Relaxed structures from a DFT study of the C vacancy at the Si core of the basal 30° Shockley partial in SiC (P63mc)

They can include metastable forms and reference structures, such as a clean host or a free molecule. Learned potentials proposed many of the starting structures, and made any amorphous part.

The defect in the dipole's cell (C447Si448), relaxed in r2SCAN:
895
Lattice="19.1785 -20.1684 -0.681 18.2296 20.1684 0.7312 0 0 12.3107" pbc="T T T"
C 20.736 -0.298 0.019
Si 11.873 0.264 0.049
Si 17.156 0.314 0.036
Si 20.847 -2.187 0.141
C 15.405 -0.329 0.09
C 17.258 -17.958 0.185
Si 20.828 -17.333 0.192
C 20.882 -15.442 0.247
C 20.914 -5.342 0.248
Si 19.121 -4.722 0.233
C 19.076 -2.826 0.164
C 24.535 -2.731 0.202
Si 15.502 -2.218 0.196
C 15.544 -15.437 0.28
Si 19.108 -14.809 0.257
C 19.139 -12.913 0.289
C 24.501 -12.929 0.315
Si 15.582 -12.29 0.323
Si 20.924 -12.289 0.291
C 15.593 -10.405 0.325
C 20.934 -10.396 0.304
Si 17.37 -9.771 0.303
Si 22.717 -9.76 0.326
C 17.367 -7.877 0.287
C 22.714 -7.856 0.322
Si 15.587 -7.261 0.3
Si 20.928 -7.237 0.288
C 15.57 -5.374 0.274
Si 13.789 -4.756 0.313
Si 24.523 -4.665 0.287
C 13.751 -2.862 0.278
Si 10.254 -2.318 0.339
Si 26.428 -2.125 0.284
C 13.802 -12.908 0.361
C 10.258 -10.391 0.427
C 26.29 -10.409 0.387
Si 12.038 -9.775 0.375
C 12.036 -7.893 0.357
Si 10.256 -7.284 0.418
Si 26.294 -7.221 0.397
C 10.254 -5.412 0.422
C 26.305 -5.315 0.37
Si 28.074 -9.777 0.452
C 28.074 -7.869 0.479
Si 8.482 -4.783 0.496
Si 29.899 -4.717 0.543
C 8.49 -2.905 0.536
C 31.678 -5.36 0.595
C 29.938 -2.82 0.6
Si 4.997 -2.22 0.65
Si 8.667 0.247 0.593
C 3.218 -2.842 0.664
Si 31.74 -2.198 0.681
C 5.07 -0.326 0.748
C 31.824 -0.301 0.816
Si 3.32 0.313 0.775
Si 30.06 0.339 0.847
Si 35.406 0.32 0.83
C 3.42 2.203 0.872
Si 7.048 2.786 0.938
C 8.847 2.114 0.99
C 30.177 2.232 1.006
Si 33.726 2.842 0.952
C 7.088 4.683 0.996
Si 5.301 5.336 0.964
Si 7.112 7.856 1.042
Si 28.444 2.921 1.111
Si 10.699 5.293 1.123
Si 32.009 5.369 1.063
C 10.691 7.206 1.125
C 28.469 4.795 1.156
Si 26.704 5.427 1.242
C 26.706 7.303 1.233
Si 12.474 7.848 1.207
Si 28.485 7.904 1.171
C 12.468 9.746 1.217
Si 24.927 10.405 1.228
C 24.93 12.286 1.223
Si 12.477 12.914 1.248
C 24.959 2.332 1.34
C 12.499 4.681 1.26
C 23.168 4.782 1.325
Si 16.077 5.35 1.33
Si 21.394 5.391 1.345
C 16.052 7.246 1.285
C 21.378 7.279 1.311
Si 17.826 7.88 1.306
Si 23.15 7.908 1.286
C 17.818 9.768 1.293
C 23.148 9.785 1.267
Si 14.251 10.386 1.262
Si 19.596 10.405 1.293
C 14.258 12.286 1.281
C 19.604 12.297 1.3
Si 17.828 12.917 1.308
Si 23.159 12.914 1.27
C 17.853 14.806 1.338
C 23.175 14.796 1.301
Si 16.08 15.438 1.336
Si 21.41 15.434 1.336
C 14.344 2.189 1.425
C 19.709 2.223 1.432
Si 12.526 2.784 1.356
Si 17.92 2.841 1.43
Si 23.196 2.905 1.382
C 17.865 4.729 1.361
C 16.128 17.333 1.395
Si 17.917 17.964 1.413
C 23.407 -0.27 1.511
Si 19.822 0.328 1.538
Si 25.112 0.481 1.487
C 17.991 19.86 1.491
C 18.074 -0.318 1.579
Si 14.46 0.298 1.603
C 19.923 -17.959 1.716
Si 18.157 -17.33 1.733
C 16.408 -2.844 1.734
C 21.772 -2.804 1.697
Si 18.167 -2.206 1.689
Si 23.557 -2.161 1.693
C 12.67 -0.352 1.696
C 18.209 -15.44 1.789
Si 16.439 -14.807 1.818
Si 21.788 -14.815 1.796
C 21.817 -12.916 1.828
Si 18.25 -12.29 1.833
C 18.261 -10.401 1.84
Si 20.041 -9.765 1.839
C 14.698 -7.881 1.848
C 20.037 -7.867 1.827
Si 18.254 -7.25 1.819
C 18.237 -5.361 1.783
C 23.604 -5.321 1.818
Si 16.452 -4.738 1.795
Si 21.806 -4.705 1.778
Si 12.836 -2.234 1.809
C 16.468 -12.914 1.852
Si 12.919 -12.281 1.91
Si 23.605 -12.295 1.851
C 12.927 -10.401 1.905
C 23.611 -10.398 1.871
Si 14.703 -9.773 1.867
Si 25.396 -9.765 1.916
C 25.394 -7.855 1.925
Si 12.917 -7.266 1.884
Si 23.61 -7.224 1.862
C 12.9 -5.379 1.869
Si 11.119 -4.757 1.945
Si 27.212 -4.701 1.933
C 27.253 -2.811 1.895
Si 9.366 -9.772 1.974
C 9.365 -7.897 1.962
Si 7.591 -7.273 2.022
Si 28.977 -7.244 2.036
C 7.601 -5.398 2.046
C 11.073 -2.831 1.952
C 28.993 -5.348 2.055
Si 5.84 -4.747 2.105
Si 7.667 -2.258 2.118
Si 29.047 -2.187 2.143
Si 32.582 -4.726 2.156
C 5.877 -2.854 2.163
C 32.627 -2.828 2.22
Si 2.345 -2.207 2.214
C 7.826 -0.367 2.196
Si 34.423 -2.202 2.259
C 2.413 -0.312 2.291
Si 0.658 0.319 2.312
Si 6.023 0.287 2.277
Si 27.511 0.515 2.336
C 29.172 -0.29 2.385
C 34.495 -0.306 2.353
Si 32.727 0.326 2.378
C 6.122 2.174 2.444
Si 4.34 2.819 2.428
C 32.826 2.215 2.482
Si 31.071 2.854 2.544
C 4.391 4.712 2.487
Si 9.781 2.725 2.62
C 9.791 4.642 2.626
C 31.113 4.743 2.605
Si 8 5.306 2.56
C 8.008 7.217 2.586
C 27.581 2.328 2.684
Si 29.357 5.402 2.683
C 29.37 7.285 2.699
Si 9.794 7.843 2.654
C 9.79 9.747 2.682
Si 11.574 10.383 2.747
Si 25.833 2.948 2.84
C 25.821 4.811 2.805
Si 13.396 5.326 2.801
Si 24.046 5.413 2.849
C 13.377 7.227 2.762
C 24.04 7.294 2.823
Si 15.154 7.865 2.812
Si 20.49 7.893 2.848
Si 25.816 7.91 2.778
C 15.145 9.757 2.808
C 20.485 9.778 2.831
C 25.815 9.783 2.759
Si 16.926 10.396 2.83
Si 22.261 10.41 2.811
C 11.578 12.287 2.773
C 16.933 12.292 2.842
C 22.268 12.297 2.812
Si 15.154 12.914 2.83
Si 20.495 12.919 2.839
C 11.609 2.134 2.898
C 22.351 2.243 2.938
C 15.192 4.712 2.87
C 20.524 4.744 2.897
Si 18.743 5.366 2.893
C 18.719 7.26 2.852
C 15.179 14.806 2.86
C 20.517 14.805 2.869
Si 18.748 15.438 2.886
C 18.792 17.332 2.942
C 26.005 -0.277 3.042
C 17.042 2.207 2.979
Si 15.242 2.823 2.953
Si 20.572 2.856 2.959
C 15.414 -0.334 3.135
C 20.724 -0.305 3.091
Si 17.16 0.312 3.092
Si 22.471 0.352 3.051
C 19.07 -2.829 3.24
Si 20.839 -2.194 3.215
C 17.256 -17.958 3.26
Si 20.829 -17.333 3.268
C 20.883 -15.443 3.324
Si 19.108 -14.81 3.334
C 15.571 -5.375 3.348
C 20.911 -5.347 3.322
Si 19.118 -4.725 3.31
C 13.752 -2.867 3.334
C 24.459 -2.796 3.279
Si 15.503 -2.222 3.261
Si 26.242 -2.151 3.308
Si 11.797 0.254 3.298
C 15.543 -15.437 3.355
C 13.802 -12.908 3.438
C 19.139 -12.913 3.367
C 24.498 -12.926 3.392
Si 15.582 -12.29 3.398
Si 20.924 -12.289 3.368
C 15.593 -10.405 3.399
C 20.934 -10.396 3.381
Si 17.371 -9.772 3.379
Si 22.717 -9.762 3.402
C 12.037 -7.893 3.434
C 17.367 -7.878 3.362
C 22.713 -7.858 3.397
Si 15.588 -7.261 3.377
Si 20.927 -7.24 3.364
Si 13.79 -4.758 3.385
Si 24.489 -4.697 3.365
C 10.258 -10.39 3.504
C 26.289 -10.409 3.465
Si 12.038 -9.775 3.451
Si 28.074 -9.777 3.531
Si 10.256 -7.286 3.486
Si 26.288 -7.227 3.479
C 10.252 -5.415 3.493
C 26.286 -5.325 3.453
C 28.072 -7.868 3.557
Si 8.48 -4.789 3.585
Si 29.898 -4.708 3.624
C 8.478 -2.915 3.647
Si 10.234 -2.316 3.599
C 31.676 -5.355 3.673
C 3.219 -2.841 3.735
C 29.939 -2.804 3.691
Si 4.999 -2.219 3.719
Si 31.742 -2.192 3.766
C 5.079 -0.325 3.792
Si 3.323 0.313 3.832
Si 8.595 0.262 3.842
C 31.817 -0.296 3.906
Si 35.405 0.321 3.904
C 3.422 2.202 3.946
Si 30.052 0.355 3.966
Si 7.034 2.801 4.023
Si 33.724 2.842 4.026
Si 5.297 5.341 4.042
C 8.812 2.137 4.086
C 30.182 2.236 4.089
C 7.08 4.693 4.075
Si 32.009 5.369 4.138
Si 7.111 7.856 4.12
C 10.222 -0.506 4.161
Si 28.452 2.911 4.21
C 28.471 4.79 4.235
Si 10.7 5.293 4.198
C 10.692 7.207 4.202
Si 28.486 7.906 4.247
C 12.504 4.685 4.332
Si 26.707 5.425 4.322
C 26.707 7.302 4.311
Si 12.474 7.848 4.285
C 12.468 9.747 4.296
C 23.149 9.784 4.344
Si 14.25 10.387 4.34
Si 24.927 10.406 4.305
C 24.93 12.287 4.3
Si 12.476 12.917 4.325
Si 23.16 12.914 4.345
C 24.989 2.263 4.399
Si 12.54 2.794 4.428
C 17.864 4.727 4.44
C 23.178 4.763 4.403
Si 16.076 5.348 4.408
Si 21.401 5.381 4.423
C 16.052 7.245 4.363
C 21.382 7.272 4.388
Si 17.827 7.879 4.384
Si 23.151 7.906 4.364
C 17.818 9.768 4.371
Si 19.596 10.404 4.371
C 14.256 12.288 4.359
C 19.604 12.297 4.378
Si 17.828 12.917 4.386
C 17.852 14.807 4.416
C 23.175 14.797 4.373
Si 16.08 15.438 4.413
Si 21.41 15.435 4.411
Si 25.095 0.364 4.538
C 14.361 2.19 4.497
C 19.706 2.219 4.513
Si 17.917 2.837 4.51
Si 23.219 2.876 4.455
C 16.128 17.334 4.471
Si 17.917 17.965 4.49
C 23.356 -0.288 4.604
Si 19.813 0.324 4.619
C 17.99 19.86 4.568
C 18.057 -0.319 4.658
Si 14.545 0.296 4.666
C 19.924 -17.96 4.793
Si 18.156 -17.331 4.81
C 16.396 -2.841 4.813
C 21.744 -2.819 4.778
Si 18.158 -2.208 4.767
Si 23.513 -2.177 4.774
C 12.855 -0.367 4.754
C 18.208 -15.441 4.867
Si 16.437 -14.808 4.897
Si 21.785 -14.812 4.874
C 16.466 -12.914 4.93
C 21.815 -12.914 4.906
Si 18.249 -12.29 4.911
Si 23.604 -12.295 4.93
C 18.26 -10.401 4.918
C 23.61 -10.398 4.949
Si 14.708 -9.778 4.944
Si 20.04 -9.766 4.917
C 14.71 -7.894 4.926
C 20.036 -7.868 4.905
Si 18.253 -7.251 4.896
Si 23.604 -7.233 4.943
C 12.934 -5.418 4.946
C 18.233 -5.361 4.861
C 23.59 -5.337 4.902
Si 16.446 -4.737 4.873
Si 21.794 -4.716 4.858
C 27.197 -2.741 4.92
Si 12.882 -2.261 4.883
Si 12.921 -12.279 4.988
C 12.929 -10.399 4.983
Si 25.395 -9.767 4.996
C 9.368 -7.889 5.041
C 25.391 -7.858 5.006
Si 12.935 -7.286 4.962
Si 11.16 -4.837 5.019
Si 27.192 -4.67 4.994
C 11.174 -3.007 5.022
Si 9.367 -9.77 5.053
Si 7.59 -7.275 5.101
Si 28.969 -7.233 5.113
C 7.593 -5.403 5.126
C 28.978 -5.328 5.13
Si 5.83 -4.753 5.183
Si 32.584 -4.726 5.233
C 5.844 -2.867 5.242
Si 7.604 -2.25 5.199
Si 29.019 -2.155 5.221
C 32.634 -2.829 5.295
Si 2.351 -2.207 5.291
Si 34.428 -2.202 5.336
C 7.614 -0.357 5.296
C 2.43 -0.312 5.367
C 34.507 -0.307 5.427
Si 0.664 0.318 5.388
Si 5.927 0.303 5.368
C 29.143 -0.265 5.495
Si 32.749 0.328 5.451
C 6.098 2.188 5.524
Si 4.329 2.831 5.508
C 32.831 2.217 5.56
Si 31.08 2.858 5.626
C 4.385 4.72 5.565
Si 8.002 5.307 5.637
Si 9.8 2.738 5.688
C 9.797 4.649 5.703
C 31.116 4.746 5.683
C 8.008 7.218 5.664
Si 9.794 7.843 5.732
C 27.58 2.37 5.772
Si 29.363 5.413 5.756
C 13.375 7.225 5.841
C 29.373 7.291 5.773
C 9.79 9.748 5.759
C 25.816 9.786 5.836
Si 11.572 10.387 5.824
C 11.573 12.294 5.85
C 10.247 -0.515 5.902
Si 25.831 2.934 5.903
C 25.817 4.804 5.878
Si 13.394 5.323 5.882
Si 24.048 5.41 5.925
C 18.721 7.258 5.929
C 24.04 7.293 5.9
Si 15.154 7.864 5.89
Si 20.492 7.891 5.925
Si 25.816 7.913 5.854
C 15.145 9.757 5.885
C 20.486 9.776 5.908
Si 16.925 10.395 5.907
Si 22.262 10.41 5.888
C 16.933 12.292 5.92
C 22.269 12.298 5.889
Si 15.154 12.914 5.907
Si 20.496 12.92 5.916
C 15.18 14.806 5.937
C 20.518 14.806 5.947
C 11.64 2.152 5.957
C 22.359 2.235 6.015
Si 15.239 2.822 6.034
Si 20.579 2.853 6.035
C 15.191 4.711 5.951
C 20.527 4.741 5.974
Si 18.745 5.364 5.97
Si 18.75 15.439 5.963
C 18.795 17.334 6.019
C 25.941 -0.289 6.075
Si 22.46 0.341 6.131
Si 27.581 0.553 6.143
C 17.04 2.206 6.062
C 15.408 -0.33 6.246
C 20.716 -0.309 6.177
Si 11.873 0.264 6.204
Si 17.159 0.312 6.192
C 17.256 -17.958 6.34
Si 20.827 -17.333 6.347
C 19.064 -2.832 6.32
Si 20.829 -2.198 6.298
C 15.542 -15.438 6.435
C 20.882 -15.442 6.402
Si 19.107 -14.81 6.412
C 19.138 -12.914 6.445
Si 20.923 -12.289 6.447
C 17.368 -7.877 6.443
Si 20.925 -7.242 6.444
C 15.571 -5.374 6.43
C 20.906 -5.35 6.404
Si 19.115 -4.727 6.389
Si 24.48 -4.699 6.443
C 13.752 -2.862 6.433
C 24.437 -2.801 6.354
Si 15.504 -2.219 6.352
Si 26.211 -2.142 6.374
C 13.8 -12.908 6.517
C 24.5 -12.928 6.47
Si 15.581 -12.291 6.478
C 15.593 -10.405 6.48
C 20.933 -10.397 6.46
C 26.29 -10.41 6.543
Si 12.039 -9.775 6.531
Si 17.371 -9.772 6.458
Si 22.715 -9.763 6.482
C 12.037 -7.893 6.512
C 22.71 -7.861 6.479
Si 15.588 -7.261 6.456
C 26.285 -5.306 6.525
Si 13.79 -4.756 6.469
Si 10.254 -2.318 6.494
C 10.259 -10.392 6.582
Si 28.073 -9.774 6.608
C 28.07 -7.862 6.634
Si 10.257 -7.285 6.573
Si 26.288 -7.218 6.553
C 10.254 -5.412 6.578
C 31.675 -5.354 6.749
Si 8.483 -4.783 6.652
Si 29.897 -4.704 6.698
C 8.49 -2.905 6.691
Si 8.667 0.247 6.748
C 3.218 -2.842 6.819
C 29.938 -2.806 6.753
Si 4.997 -2.22 6.805
Si 31.75 -2.196 6.838
C 5.069 -0.326 6.903
Si 3.319 0.313 6.93
C 31.869 -0.301 6.978
Si 30.134 0.34 7.047
Si 35.405 0.32 6.984
C 3.419 2.203 7.027
C 8.847 2.113 7.145
Si 7.048 2.786 7.093
Si 33.724 2.841 7.108
Si 5.301 5.337 7.119
C 30.19 2.238 7.169
C 7.088 4.683 7.151
Si 32.006 5.368 7.22
Si 7.112 7.856 7.197
Si 28.472 2.971 7.292
C 28.483 4.826 7.314
Si 10.699 5.293 7.279
C 10.691 7.207 7.281
Si 28.487 7.903 7.327
C 12.499 4.681 7.416
Si 26.708 5.433 7.392
C 16.053 7.246 7.44
C 26.707 7.306 7.385
Si 12.474 7.849 7.362
Si 23.152 7.906 7.44
C 12.467 9.749 7.372
C 17.818 9.768 7.448
C 23.149 9.784 7.421
Si 14.25 10.388 7.417
Si 19.596 10.404 7.448
Si 24.927 10.405 7.383
C 14.255 12.289 7.437
C 24.93 12.286 7.379
Si 12.475 12.919 7.403
Si 23.159 12.914 7.425
C 24.995 2.261 7.475
Si 12.527 2.783 7.511
Si 23.222 2.875 7.532
C 17.866 4.728 7.516
C 23.18 4.762 7.48
Si 16.078 5.35 7.485
Si 21.402 5.381 7.501
C 21.382 7.272 7.466
Si 17.827 7.879 7.461
C 19.604 12.297 7.454
Si 17.828 12.918 7.463
C 17.853 14.807 7.493
C 23.175 14.796 7.456
Si 16.081 15.439 7.491
Si 21.41 15.435 7.491
C 16.129 17.335 7.549
Si 25.081 0.362 7.619
C 14.345 2.188 7.58
C 19.71 2.22 7.589
Si 17.921 2.839 7.587
Si 17.918 17.965 7.568
C 17.99 19.86 7.645
C 18.076 -0.319 7.741
C 23.355 -0.291 7.701
Si 19.824 0.325 7.704
Si 18.166 -2.208 7.849
Si 14.461 0.297 7.759
C 19.922 -17.959 7.871
Si 18.156 -17.331 7.889
C 18.208 -15.441 7.945
C 18.237 -5.361 7.942
Si 21.793 -4.714 7.938
C 16.408 -2.844 7.892
C 21.744 -2.818 7.86
Si 23.515 -2.179 7.86
C 12.671 -0.352 7.852
Si 16.438 -14.808 7.975
Si 21.788 -14.816 7.951
C 16.467 -12.915 8.008
C 21.817 -12.916 7.983
Si 18.249 -12.29 7.989
Si 23.605 -12.295 8.007
C 18.261 -10.401 7.996
C 23.61 -10.397 8.027
Si 14.703 -9.773 8.022
Si 20.041 -9.765 7.996
C 14.699 -7.881 8.004
C 20.037 -7.868 7.986
Si 12.918 -7.266 8.04
Si 18.254 -7.25 7.976
Si 23.604 -7.23 8.023
C 12.9 -5.379 8.024
C 23.59 -5.333 7.985
Si 16.451 -4.738 7.952
C 27.208 -2.721 7.988
Si 12.836 -2.234 7.965
Si 12.919 -12.281 8.068
C 12.927 -10.401 8.061
Si 9.366 -9.773 8.13
Si 25.395 -9.765 8.072
C 9.365 -7.897 8.117
C 25.391 -7.855 8.08
Si 11.119 -4.758 8.1
Si 27.195 -4.66 8.07
C 11.074 -2.831 8.107
Si 7.592 -7.273 8.178
Si 28.968 -7.231 8.19
C 7.601 -5.398 8.201
C 28.979 -5.325 8.206
Si 5.84 -4.747 8.26
Si 32.583 -4.726 8.312
C 5.877 -2.854 8.318
Si 7.667 -2.258 8.273
Si 29.054 -2.167 8.295
C 32.633 -2.828 8.374
Si 2.344 -2.207 8.369
Si 34.428 -2.202 8.415
C 7.825 -0.367 8.351
C 2.412 -0.312 8.446
Si 6.022 0.287 8.432
C 34.508 -0.307 8.514
Si 0.657 0.319 8.467
Si 32.745 0.325 8.549
Si 27.642 0.552 8.503
C 29.272 -0.301 8.588
C 6.122 2.174 8.599
C 32.83 2.215 8.644
Si 4.339 2.819 8.583
C 4.391 4.712 8.642
Si 31.075 2.852 8.718
Si 8 5.306 8.715
C 8.008 7.217 8.741
Si 9.781 2.725 8.776
C 9.791 4.642 8.782
C 31.114 4.742 8.767
Si 9.794 7.845 8.809
C 9.789 9.749 8.836
C 27.61 2.371 8.854
C 25.826 4.815 8.947
Si 29.358 5.404 8.855
C 13.377 7.228 8.916
C 29.371 7.286 8.861
Si 25.817 7.91 8.932
C 25.816 9.783 8.914
Si 11.571 10.388 8.901
C 11.573 12.295 8.927
Si 25.852 2.952 8.968
C 15.192 4.712 9.025
Si 13.396 5.327 8.956
Si 18.744 5.365 9.047
Si 24.051 5.413 9
C 18.72 7.259 9.006
C 24.041 7.295 8.977
Si 15.155 7.865 8.967
Si 20.491 7.893 9.002
C 15.145 9.758 8.962
C 20.485 9.777 8.985
Si 16.926 10.396 8.984
Si 22.261 10.41 8.965
C 16.934 12.292 8.997
C 22.268 12.297 8.966
Si 15.154 12.914 8.985
Si 20.496 12.92 8.994
C 15.18 14.806 9.014
C 20.517 14.805 9.024
Si 18.748 15.438 9.041
C 11.609 2.133 9.053
C 17.042 2.207 9.135
C 22.358 2.242 9.092
Si 15.242 2.823 9.108
Si 20.577 2.855 9.112
C 20.526 4.744 9.052
C 18.792 17.332 9.097
C 26.079 -0.236 9.187
Si 22.485 0.352 9.226
C 15.414 -0.334 9.292
C 20.734 -0.303 9.27
Si 17.161 0.312 9.251
C 17.259 -17.958 9.419
Si 20.829 -17.333 9.423
C 19.073 -2.827 9.404
C 24.469 -2.782 9.428
Si 15.503 -2.222 9.418
Si 20.843 -2.192 9.384
C 15.544 -15.438 9.513
C 20.883 -15.443 9.479
Si 19.108 -14.81 9.489
C 19.139 -12.913 9.522
C 24.499 -12.925 9.548
Si 20.924 -12.289 9.524
C 20.934 -10.396 9.538
Si 17.371 -9.771 9.536
C 17.367 -7.878 9.519
Si 15.588 -7.261 9.534
Si 20.927 -7.238 9.525
C 15.571 -5.375 9.505
C 20.911 -5.345 9.488
Si 13.79 -4.758 9.542
Si 19.119 -4.724 9.471
Si 24.493 -4.687 9.52
C 13.752 -2.866 9.491
Si 26.254 -2.121 9.467
Si 11.797 0.254 9.453
C 13.803 -12.908 9.595
Si 15.582 -12.29 9.554
C 15.593 -10.405 9.555
C 26.29 -10.408 9.62
Si 12.038 -9.776 9.607
Si 22.717 -9.761 9.561
C 12.037 -7.893 9.59
C 22.713 -7.856 9.56
Si 10.256 -7.286 9.641
Si 26.289 -7.22 9.627
C 10.252 -5.415 9.648
C 26.288 -5.313 9.595
C 10.258 -10.39 9.661
Si 28.073 -9.775 9.685
C 28.071 -7.864 9.71
Si 8.48 -4.789 9.74
C 31.678 -5.359 9.827
Si 29.9 -4.712 9.778
C 8.478 -2.916 9.802
C 29.95 -2.819 9.833
Si 10.234 -2.316 9.754
C 3.219 -2.841 9.891
Si 4.999 -2.22 9.874
Si 31.749 -2.193 9.921
C 5.079 -0.325 9.947
Si 3.323 0.312 9.988
Si 8.595 0.262 9.997
C 31.839 -0.3 10.079
Si 35.409 0.319 10.066
C 3.422 2.202 10.101
Si 30.065 0.336 10.157
C 8.812 2.137 10.241
Si 7.034 2.801 10.178
Si 33.727 2.842 10.187
C 7.08 4.693 10.231
Si 5.297 5.342 10.198
C 10.221 -0.506 10.316
C 30.184 2.225 10.26
Si 32.009 5.369 10.298
Si 7.111 7.856 10.275
Si 28.44 2.881 10.408
C 28.469 4.777 10.409
Si 10.7 5.293 10.353
C 10.692 7.207 10.356
Si 12.474 7.848 10.439
Si 28.485 7.905 10.406
C 12.467 9.748 10.449
C 24.98 2.35 10.524
C 12.504 4.685 10.486
Si 26.708 5.422 10.476
C 16.052 7.245 10.518
C 21.379 7.279 10.544
C 26.707 7.301 10.465
Si 17.826 7.879 10.538
Si 23.151 7.908 10.518
C 17.818 9.768 10.526
C 23.149 9.786 10.499
Si 14.251 10.387 10.495
Si 19.596 10.405 10.525
Si 24.927 10.406 10.46
C 14.257 12.287 10.514
C 19.604 12.297 10.532
C 24.931 12.287 10.455
Si 12.476 12.916 10.48
Si 17.828 12.917 10.541
Si 23.16 12.914 10.501
C 23.175 14.796 10.529
Si 12.539 2.794 10.583
Si 23.211 2.906 10.601
C 17.864 4.728 10.594
C 23.171 4.783 10.556
Si 16.076 5.349 10.563
Si 21.396 5.391 10.577
C 17.853 14.806 10.571
Si 16.081 15.438 10.569
Si 21.41 15.435 10.566
C 16.129 17.333 10.628
Si 17.918 17.964 10.647
Si 25.178 0.51 10.689
C 14.361 2.19 10.652
C 19.707 2.222 10.667
Si 17.917 2.839 10.664
C 17.992 19.859 10.726
C 18.058 -0.316 10.818
C 23.447 -0.258 10.787
Si 14.544 0.297 10.821
Si 19.814 0.327 10.78
C 19.926 -17.96 10.949
C 21.781 -2.798 10.941
Si 18.16 -2.205 10.926
Si 23.571 -2.149 10.943
C 12.853 -0.367 10.909
Si 18.158 -17.331 10.967
C 18.21 -15.441 11.023
Si 21.785 -14.812 11.029
C 18.233 -5.359 11.019
Si 16.447 -4.736 11.03
Si 21.809 -4.701 11.017
C 16.398 -2.84 10.97
C 27.238 -2.782 11.048
Si 12.881 -2.261 11.039
Si 16.44 -14.808 11.053
C 16.468 -12.913 11.085
C 21.816 -12.914 11.061
Si 12.92 -12.28 11.144
Si 18.25 -12.29 11.066
Si 23.605 -12.295 11.085
C 12.928 -10.4 11.139
C 18.261 -10.4 11.074
C 23.612 -10.397 11.105
Si 14.708 -9.779 11.1
Si 20.041 -9.765 11.074
Si 25.396 -9.764 11.15
C 14.709 -7.894 11.081
C 20.036 -7.867 11.063
Si 12.934 -7.286 11.117
Si 18.252 -7.249 11.053
Si 23.611 -7.221 11.102
C 12.934 -5.418 11.101
C 23.607 -5.317 11.065
Si 27.206 -4.681 11.14
Si 9.367 -9.769 11.208
C 9.367 -7.889 11.196
C 25.395 -7.852 11.158
Si 11.159 -4.837 11.174
C 11.173 -3.007 11.177
Si 7.59 -7.274 11.257
Si 28.973 -7.239 11.268
C 7.593 -5.402 11.281
C 28.988 -5.342 11.284
Si 5.83 -4.753 11.339
Si 32.584 -4.729 11.389
C 5.844 -2.867 11.398
Si 7.604 -2.25 11.355
Si 2.352 -2.207 11.447
Si 29.04 -2.169 11.358
C 32.633 -2.834 11.453
Si 34.427 -2.203 11.494
C 7.614 -0.357 11.451
C 2.431 -0.312 11.523
Si 0.666 0.318 11.545
Si 5.927 0.303 11.523
C 29.066 -0.288 11.635
C 34.509 -0.308 11.59
Si 32.748 0.325 11.616
C 6.098 2.188 11.68
C 32.833 2.216 11.72
Si 4.329 2.831 11.663
C 4.385 4.72 11.72
Si 9.8 2.738 11.843
Si 31.078 2.855 11.785
C 31.116 4.745 11.841
Si 8.002 5.307 11.792
C 8.008 7.218 11.819
C 27.53 2.264 11.944
C 9.797 4.65 11.858
Si 29.359 5.405 11.919
C 29.372 7.287 11.933
Si 9.794 7.843 11.887
C 9.79 9.748 11.913
C 25.814 4.818 12.036
Si 13.394 5.323 12.037
C 13.375 7.225 11.995
Si 15.154 7.864 12.045
Si 25.817 7.911 12.01
C 15.145 9.756 12.04
C 25.816 9.785 11.992
Si 11.573 10.384 11.979
Si 22.262 10.411 12.043
C 11.577 12.289 12.005
C 22.269 12.298 12.044
C 10.247 -0.515 12.057
C 11.64 2.152 12.113
Si 25.831 2.954 12.059
C 15.191 4.712 12.106
C 20.524 4.747 12.128
Si 18.743 5.367 12.124
Si 24.044 5.419 12.08
C 18.719 7.261 12.084
C 24.039 7.299 12.055
Si 20.489 7.896 12.08
C 20.485 9.779 12.063
Si 16.926 10.395 12.062
C 16.934 12.291 12.075
Si 15.155 12.913 12.062
Si 20.496 12.92 12.072
C 15.181 14.804 12.092
C 20.518 14.806 12.102
Si 18.749 15.439 12.119
Si 27.203 0.259 12.225
C 17.039 2.208 12.216
C 22.361 2.253 12.165
Si 15.238 2.823 12.189
Si 20.577 2.859 12.188
C 18.795 17.333 12.176
Si 22.486 0.361 12.279
